Relaxed structures: P4/mbm Nb3Si2(110) on R3m GeTe(11-20)

3 cells of Nb3Si2(110) on 4 of GeTe(11-20), with [1-11] along [4-40-1]; the film is strained by +2.5% and +1.5% in the plane and −1.1% along its normal. The learned potential PET-MAD placed the film on the substrate, for up to three pairs of terminations. DFT then relaxed up to 6 Å on each side of the interface, with the rest of the substrate held and the rest of the film rigid, and the same atoms of each slab alone.

The interface (44 Ge, 54 Nb, 36 Si and 44 Te atoms), relaxed in r2SCAN+rVV10:
178
Lattice="-8.358 6.0019 0 -8.92 -6.0019 0 0 0 50.4" pbc="T T F"
Te -9.135 -3.241 7.417
Te -13.173 2.761 7.417
Te -8.854 2.761 7.417
Te -4.534 2.761 7.417
Ge -13.258 0.068 7.686
Ge -8.939 0.068 7.686
Ge -4.619 0.068 7.686
Ge -0.3 0.068 7.686
Ge -11.16 -3.065 9.297
Ge -6.84 -3.065 9.297
Ge -10.879 2.937 9.297
Ge -6.559 2.937 9.297
Te -15.475 -0.219 9.49
Te -11.156 -0.219 9.49
Te -6.836 -0.219 9.49
Te -2.517 -0.219 9.49
Te -9.098 -3.207 11.683
Te -4.778 -3.207 11.683
Te -8.817 2.794 11.683
Te -4.497 2.795 11.683
Ge -9.007 -5.924 11.762
Ge -13.045 0.078 11.762
Ge -8.726 0.078 11.762
Ge -4.406 0.078 11.762
Ge -10.958 -3.014 13.747
Ge -6.638 -3.014 13.747
Te -15.426 -0.207 13.747
Te -11.106 -0.207 13.747
Te -6.787 -0.207 13.747
Te -2.467 -0.207 13.747
Ge -10.677 2.988 13.747
Ge -6.358 2.988 13.747
Te -9.087 -3.208 15.835
Te -4.768 -3.208 15.835
Ge -12.977 -0.013 15.835
Ge -8.658 -0.013 15.835
Ge -4.338 -0.013 15.835
Ge -0.019 -0.013 15.835
Te -8.806 2.794 15.835
Te -4.487 2.794 15.835
Ge -10.958 -3.014 17.924
Ge -6.638 -3.014 17.924
Te -15.426 -0.207 17.924
Te -11.106 -0.207 17.924
Te -6.787 -0.207 17.924
Te -2.467 -0.207 17.924
Ge -10.677 2.988 17.924
Ge -6.358 2.988 17.924
Te -9.087 -3.208 20.012
Te -4.768 -3.208 20.012
Ge -12.977 -0.013 20.012
Ge -8.658 -0.013 20.012
Ge -4.338 -0.013 20.012
Ge -0.019 -0.013 20.012
Te -8.806 2.794 20.012
Te -4.487 2.794 20.012
Ge -10.958 -3.014 22.1
Ge -6.638 -3.014 22.1
Te -15.426 -0.207 22.1
Te -11.106 -0.207 22.1
Te -6.787 -0.207 22.1
Te -2.467 -0.207 22.1
Ge -10.677 2.988 22.1
Ge -6.358 2.988 22.1
Te -9.09 -3.197 24.225
Te -13.05 2.801 24.227
Te -8.806 2.784 24.217
Te -4.526 2.79 24.219
Ge -12.961 -0.053 24.28
Ge -8.628 -0.095 24.288
Ge -0.335 -0.051 24.298
Ge -4.475 -0.077 24.369
Ge -6.606 3.011 26.065
Ge -10.819 3.076 26.142
Ge -11.099 -3.014 26.174
Ge -6.705 -2.888 26.217
Te -15.443 -0.206 26.183
Te -6.736 -0.176 26.285
Te -2.487 -0.196 26.284
Te -11.101 -0.233 26.388
Te -9.025 -3.414 28.147
Te -4.582 3.027 28.224
Te -13.155 2.653 28.567
Te -8.931 3.043 28.603
Ge -15.72 -0.011 28.832
Ge -12.422 -0.626 28.919
Ge -9.095 0.051 29.234
Ge -4.433 -0.458 29.33
Si -6.777 -0.207 30.021
Si -9.935 -2.265 30.146
Si -3.722 1.788 30.221
Nb -13.972 0.79 30.558
Nb -11 2.78 30.564
Nb -8.034 4.719 30.649
Nb -8.442 -4.296 31.018
Nb -14.174 -2.207 31.093
Nb -11.061 -0.194 31.135
Nb -5.479 -2.276 31.167
Nb -2.486 -0.276 31.199
Nb -8.153 1.801 31.178
Nb -8.221 -1.296 31.96
Nb -5.376 0.796 32.003
Nb -11.247 -3.291 32.073
Si -15.449 -0.218 32.369
Si -12.464 1.748 32.358
Si -9.536 3.739 32.397
Si -9.056 -3.289 33.513
Si -6.105 -1.266 33.546
Si -10.45 -1.223 33.517
Nb -13.038 -0.62 33.533
Si -7.515 0.776 33.543
Si -4.539 2.798 33.528
Nb -6.518 -3.868 33.555
Nb -3.557 -1.868 33.558
Nb -0.593 0.131 33.558
Si -3.169 0.715 33.556
Nb -10.067 1.365 33.57
Nb -7.081 3.378 33.558
Si -15.443 -0.245 34.747
Si -12.476 1.753 34.745
Si -9.498 3.754 34.762
Nb -11.269 -3.236 35.147
Nb -8.286 -1.258 35.151
Nb -5.319 0.755 35.157
Nb -8.436 -4.248 35.892
Nb -14.099 -2.248 35.892
Nb -5.463 -2.248 35.892
Nb -11.125 -0.247 35.892
Nb -2.489 -0.247 35.892
Nb -8.152 1.754 35.892
Nb -13.96 0.756 36.635
Nb -10.987 2.756 36.635
Nb -8.014 4.757 36.635
Si -9.78 -2.249 37.042
Si -6.807 -0.248 37.042
Si -3.834 1.753 37.042
Si -7.764 -5.224 38.242
Nb -10.339 -4.625 38.242
Si -4.791 -3.223 38.242
Nb -7.366 -2.624 38.242
Nb -12.196 -1.87 38.241
Si -14.772 -1.27 38.241
Si -1.817 -1.222 38.242
Nb -4.393 -0.623 38.242
Nb -9.222 0.131 38.241
Si -11.799 0.73 38.241
Nb -6.249 2.132 38.241
Si -8.826 2.731 38.241
Si -9.782 -2.247 39.441
Si -6.808 -0.246 39.441
Si -3.835 1.755 39.441
Nb -13.962 0.755 39.812
Nb -10.988 2.755 39.812
Nb -8.015 4.756 39.812
Nb -8.433 -4.252 40.58
Nb -5.46 -2.252 40.58
Nb -14.105 -2.244 40.58
Nb -2.486 -0.251 40.58
Nb -11.132 -0.244 40.58
Nb -8.159 1.757 40.58
Nb -11.268 -3.246 41.36
Nb -8.295 -1.245 41.36
Nb -5.321 0.755 41.36
Si -15.448 -0.249 41.852
Si -12.475 1.752 41.852
Si -9.501 3.753 41.852
Nb -6.578 -3.8 42.629
Nb -3.604 -1.8 42.629
Nb -12.986 -0.695 42.628
Nb -0.631 0.201 42.629
Nb -10.013 1.306 42.628
Nb -7.039 3.306 42.628
Si -9.108 -3.25 43.013
Si -10.456 -1.246 43.016
Si -6.135 -1.249 43.013
Si -7.482 0.755 43.016
Si -3.162 0.751 43.013
Si -4.509 2.755 43.016

The strained slab of P4/mbm Nb3Si2(110) alone (54 Nb and 36 Si atoms), relaxed in r2SCAN+rVV10:
90
Lattice="-8.358 6.0019 0 -8.92 -6.0019 0 0 0 25.92" pbc="T T F"
Si -9.786 -2.228 6.505
Si -6.813 -0.228 6.505
Si -3.84 1.772 6.505
Nb -13.966 0.774 7.056
Nb -10.993 2.774 7.056
Nb -8.019 4.774 7.056
Nb -8.432 -4.26 7.522
Nb -5.458 -2.26 7.522
Nb -14.114 -2.199 7.522
Nb -2.485 -0.259 7.522
Nb -11.14 -0.198 7.522
Nb -8.167 1.803 7.522
Nb -11.274 -3.227 8.385
Nb -8.301 -1.226 8.386
Nb -5.328 0.774 8.386
Si -15.452 -0.228 8.741
Si -12.478 1.773 8.742
Si -9.505 3.773 8.742
Si -9.091 -3.26 9.904
Si -6.117 -1.259 9.904
Si -10.483 -1.196 9.905
Si -3.144 0.742 9.904
Si -7.51 0.804 9.905
Si -4.536 2.805 9.905
Nb -6.534 -3.846 9.965
Nb -3.561 -1.845 9.965
Nb -13.039 -0.609 9.967
Nb -0.587 0.155 9.965
Nb -10.066 1.391 9.967
Nb -7.092 3.392 9.967
Si -15.452 -0.227 11.122
Si -12.479 1.774 11.122
Si -9.506 3.774 11.122
Nb -11.273 -3.228 11.55
Nb -8.3 -1.228 11.55
Nb -5.327 0.773 11.55
Nb -8.442 -4.229 12.274
Nb -14.105 -2.228 12.274
Nb -5.469 -2.228 12.274
Nb -11.132 -0.227 12.274
Nb -2.496 -0.227 12.274
Nb -8.158 1.774 12.274
Nb -13.967 0.775 13.017
Nb -10.993 2.776 13.017
Nb -8.02 4.777 13.017
Si -9.787 -2.229 13.424
Si -6.813 -0.228 13.424
Si -3.84 1.773 13.424
Si -7.77 -5.204 14.623
Nb -10.346 -4.605 14.624
Si -4.797 -3.203 14.623
Nb -7.372 -2.604 14.624
Nb -12.202 -1.85 14.623
Si -14.779 -1.25 14.622
Si -1.824 -1.202 14.623
Nb -4.399 -0.603 14.624
Nb -9.229 0.151 14.623
Si -11.805 0.75 14.622
Nb -6.255 2.152 14.623
Si -8.832 2.751 14.622
Si -9.788 -2.227 15.823
Si -6.815 -0.226 15.823
Si -3.841 1.775 15.823
Nb -13.968 0.775 16.194
Nb -10.995 2.775 16.194
Nb -8.021 4.776 16.194
Nb -8.439 -4.232 16.962
Nb -14.112 -2.224 16.962
Nb -5.466 -2.232 16.962
Nb -11.138 -0.224 16.962
Nb -2.493 -0.231 16.962
Nb -8.165 1.777 16.962
Nb -11.274 -3.226 17.742
Nb -8.301 -1.225 17.742
Nb -5.328 0.775 17.742
Si -15.454 -0.229 18.234
Si -12.481 1.772 18.234
Si -9.508 3.773 18.234
Nb -6.584 -3.78 19.011
Nb -3.611 -1.78 19.011
Nb -12.992 -0.675 19.009
Nb -0.637 0.221 19.011
Nb -10.019 1.326 19.009
Nb -7.045 3.326 19.009
Si -9.114 -3.23 19.394
Si -10.462 -1.226 19.397
Si -6.141 -1.229 19.394
Si -7.488 0.775 19.397
Si -3.168 0.771 19.394
Si -4.515 2.775 19.397

The interface (44 Ge, 54 Nb, 36 Si and 44 Te atoms), relaxed in r2SCAN+rVV10:
178
Lattice="-8.358 6.0019 0 -8.92 -6.0019 0 0 0 50.4" pbc="T T F"
Te -9.135 -3.241 7.148
Te -13.173 2.761 7.148
Te -8.854 2.761 7.148
Te -4.534 2.761 7.148
Ge -13.258 0.068 7.418
Ge -8.939 0.068 7.418
Ge -4.619 0.068 7.418
Ge -0.3 0.068 7.418
Ge -11.16 -3.065 9.029
Ge -6.84 -3.065 9.029
Ge -10.879 2.937 9.029
Ge -6.559 2.937 9.029
Te -15.475 -0.219 9.222
Te -11.156 -0.219 9.222
Te -6.836 -0.219 9.222
Te -2.517 -0.219 9.222
Te -9.098 -3.207 11.415
Te -4.778 -3.207 11.415
Te -8.817 2.794 11.415
Te -4.497 2.795 11.415
Ge -9.007 -5.924 11.494
Ge -13.045 0.078 11.494
Ge -8.726 0.078 11.494
Ge -4.406 0.078 11.494
Ge -10.958 -3.014 13.478
Ge -6.638 -3.014 13.478
Te -15.426 -0.207 13.478
Te -11.106 -0.207 13.478
Te -6.787 -0.207 13.478
Te -2.467 -0.207 13.478
Ge -10.677 2.988 13.478
Ge -6.358 2.988 13.478
Te -9.087 -3.208 15.567
Te -4.768 -3.208 15.567
Ge -12.977 -0.013 15.567
Ge -8.658 -0.013 15.567
Ge -4.338 -0.013 15.567
Ge -0.019 -0.013 15.567
Te -8.806 2.794 15.567
Te -4.487 2.794 15.567
Ge -10.958 -3.014 17.655
Ge -6.638 -3.014 17.655
Te -15.426 -0.207 17.655
Te -11.106 -0.207 17.655
Te -6.787 -0.207 17.655
Te -2.467 -0.207 17.655
Ge -10.677 2.988 17.655
Ge -6.358 2.988 17.655
Te -9.087 -3.208 19.743
Te -4.768 -3.208 19.743
Ge -12.977 -0.013 19.743
Ge -8.658 -0.013 19.743
Ge -4.338 -0.013 19.743
Ge -0.019 -0.013 19.743
Te -8.806 2.794 19.743
Te -4.487 2.794 19.743
Ge -10.958 -3.014 21.832
Ge -6.638 -3.014 21.832
Te -15.426 -0.207 21.832
Te -11.106 -0.207 21.832
Te -6.787 -0.207 21.832
Te -2.467 -0.207 21.832
Ge -10.677 2.988 21.832
Ge -6.358 2.988 21.832
Te -13.097 2.804 23.906
Te -9.142 -3.209 23.97
Ge -13.082 -0.051 24.035
Ge -8.689 -0.046 24.001
Te -8.716 2.816 23.959
Te -4.487 2.809 23.98
Ge -8.324 5.933 24.008
Ge -4.502 -0.049 24.058
Ge -10.9 3.041 25.843
Ge -6.762 -2.969 25.856
Ge -11.115 -2.91 25.906
Te -11.023 -0.161 25.903
Ge -6.484 3.111 25.875
Te -6.785 -0.24 25.993
Te -15.41 -0.2 26.055
Te -2.574 -0.204 26.121
Te -13.094 2.798 27.791
Ge -4.326 -0.559 28.234
Te -8.877 2.589 28.239
Te -9.375 -2.978 28.335
Ge -11.84 0.311 28.68
Te -4.704 2.935 28.883
Ge -8.756 5.663 28.964
Ge -7.653 0.367 29.052
Si -2.735 -0.183 30.338
Si -15.619 -0.139 30.395
Si -8.62 -4.195 30.527
Si -5.731 -2.179 30.451
Nb -5.331 0.428 30.538
Si -9.84 3.802 30.542
Nb -11.272 -3.559 30.644
Nb -10.147 1.217 30.601
Si -12.704 1.83 30.565
Nb -7.173 3.228 30.608
Nb -8.26 -1.587 30.701
Nb -13.143 -0.761 30.687
Si -10.709 -1.165 31.574
Si -7.716 0.828 31.635
Si -4.77 2.818 31.708
Nb -6.51 -4.168 32.096
Nb -3.577 -2.149 32.106
Nb -0.571 -0.186 32.11
Nb -9.397 -3.176 32.814
Nb -15.058 -1.185 32.791
Nb -6.361 -1.148 32.837
Nb -3.399 0.829 32.76
Nb -9.052 2.82 32.816
Nb -12.029 0.821 32.868
Nb -12.186 -2.159 33.573
Nb -9.221 -0.171 33.55
Nb -6.247 1.814 33.586
Si -8.014 -5.174 33.963
Si -5.039 -3.172 33.977
Si -2.061 -1.171 33.969
Nb -10.425 -4.8 35.165
Nb -7.451 -2.799 35.165
Si -10.028 -2.2 35.164
Nb -4.478 -0.799 35.165
Si -11.378 -0.151 35.166
Si -7.054 -0.199 35.164
Nb -13.953 0.448 35.166
Si -8.404 1.849 35.166
Si -4.081 1.801 35.164
Nb -10.979 2.448 35.166
Si -5.431 3.85 35.166
Nb -8.006 4.449 35.166
Si -8.01 -5.178 36.366
Si -5.036 -3.177 36.366
Si -2.063 -1.177 36.366
Nb -12.189 -2.177 36.773
Nb -9.216 -0.177 36.773
Nb -6.243 1.824 36.773
Nb -9.357 -3.177 37.515
Nb -15.02 -1.177 37.515
Nb -6.384 -1.177 37.515
Nb -12.047 0.824 37.515
Nb -3.41 0.824 37.515
Nb -9.073 2.825 37.515
Nb -6.523 -4.176 38.238
Nb -3.55 -2.175 38.238
Nb -0.577 -0.175 38.238
Si -10.702 -1.177 38.643
Si -7.729 0.824 38.643
Si -4.756 2.824 38.643
Nb -11.264 -3.548 39.82
Nb -8.29 -1.548 39.82
Nb -13.11 -0.802 39.822
Nb -5.317 0.453 39.82
Nb -10.137 1.198 39.822
Nb -7.164 3.199 39.822
Si -8.704 -4.143 39.872
Si -5.731 -2.143 39.872
Si -15.672 -0.208 39.874
Si -2.758 -0.142 39.872
Si -12.699 1.793 39.874
Si -9.725 3.794 39.874
Si -10.701 -1.179 40.998
Si -7.727 0.822 40.998
Si -4.754 2.822 40.998
Nb -6.525 -4.172 41.384
Nb -3.552 -2.171 41.384
Nb -0.578 -0.171 41.384
Nb -9.383 -3.14 42.228
Nb -14.993 -1.224 42.227
Nb -6.41 -1.14 42.228
Nb -12.02 0.777 42.227
Nb -3.436 0.861 42.228
Nb -9.047 2.777 42.227
Nb -12.189 -2.179 42.717
Nb -9.216 -0.178 42.717
Nb -6.242 1.822 42.717
Si -8.009 -5.182 43.266
Si -5.035 -3.181 43.266
Si -2.062 -1.181 43.266

The strained slab of P4/mbm Nb3Si2(110) alone (54 Nb and 36 Si atoms), relaxed in r2SCAN+rVV10:
90
Lattice="-8.358 6.0019 0 -8.92 -6.0019 0 0 0 25.92" pbc="T T F"
Si -8.675 -4.176 6.505
Si -5.702 -2.175 6.505
Si -2.728 -0.174 6.505
Si -15.722 -0.129 6.505
Si -12.748 1.871 6.505
Si -9.775 3.872 6.505
Nb -11.2 -3.636 6.926
Nb -8.227 -1.635 6.926
Nb -13.197 -0.669 6.926
Nb -5.254 0.365 6.926
Nb -10.223 1.332 6.926
Nb -7.25 3.333 6.926
Si -10.712 -1.152 7.648
Si -7.738 0.848 7.648
Si -4.765 2.849 7.648
Nb -6.533 -4.153 8.231
Nb -3.559 -2.152 8.232
Nb -0.586 -0.152 8.231
Nb -9.369 -3.147 8.935
Nb -15.028 -1.158 8.935
Nb -6.396 -1.146 8.935
Nb -12.055 0.842 8.935
Nb -3.422 0.855 8.935
Nb -9.081 2.843 8.935
Nb -12.199 -2.152 9.707
Nb -9.226 -0.152 9.707
Nb -6.252 1.849 9.707
Si -8.02 -5.153 10.087
Si -5.046 -3.153 10.087
Si -2.073 -1.152 10.087
Nb -10.434 -4.776 11.296
Nb -7.461 -2.776 11.296
Si -10.037 -2.176 11.296
Nb -4.487 -0.775 11.296
Si -7.064 -0.176 11.296
Si -11.387 -0.127 11.297
Nb -13.962 0.471 11.297
Si -4.091 1.825 11.296
Si -8.414 1.873 11.297
Nb -10.989 2.472 11.297
Si -5.441 3.874 11.297
Nb -8.016 4.473 11.297
Si -8.019 -5.154 12.497
Si -5.046 -3.154 12.497
Si -2.073 -1.153 12.497
Nb -12.199 -2.154 12.905
Nb -9.226 -0.153 12.905
Nb -6.252 1.848 12.905
Nb -9.367 -3.154 13.646
Nb -15.029 -1.153 13.646
Nb -6.393 -1.153 13.646
Nb -12.056 0.848 13.646
Nb -3.42 0.848 13.646
Nb -9.083 2.849 13.646
Nb -6.533 -4.152 14.369
Nb -3.56 -2.151 14.369
Nb -0.586 -0.151 14.369
Si -10.712 -1.153 14.775
Si -7.739 0.847 14.775
Si -4.765 2.848 14.775
Si -8.714 -4.12 16.003
Nb -11.273 -3.525 15.951
Si -5.741 -2.119 16.003
Nb -8.3 -1.524 15.951
Nb -13.12 -0.779 15.954
Si -15.681 -0.184 16.005
Si -2.767 -0.118 16.003
Nb -5.326 0.477 15.951
Nb -10.147 1.222 15.954
Si -12.708 1.817 16.005
Nb -7.173 3.223 15.954
Si -9.735 3.817 16.005
Si -10.71 -1.155 17.129
Si -7.737 0.845 17.129
Si -4.763 2.846 17.129
Nb -6.534 -4.148 17.515
Nb -3.561 -2.148 17.515
Nb -0.588 -0.147 17.515
Nb -9.393 -3.117 18.359
Nb -15.003 -1.2 18.358
Nb -6.419 -1.116 18.359
Nb -12.029 0.8 18.358
Nb -3.446 0.885 18.359
Nb -9.056 2.801 18.358
Nb -12.199 -2.155 18.848
Nb -9.225 -0.154 18.848
Nb -6.252 1.846 18.848
Si -8.018 -5.158 19.397
Si -5.045 -3.158 19.397
Si -2.071 -1.157 19.397
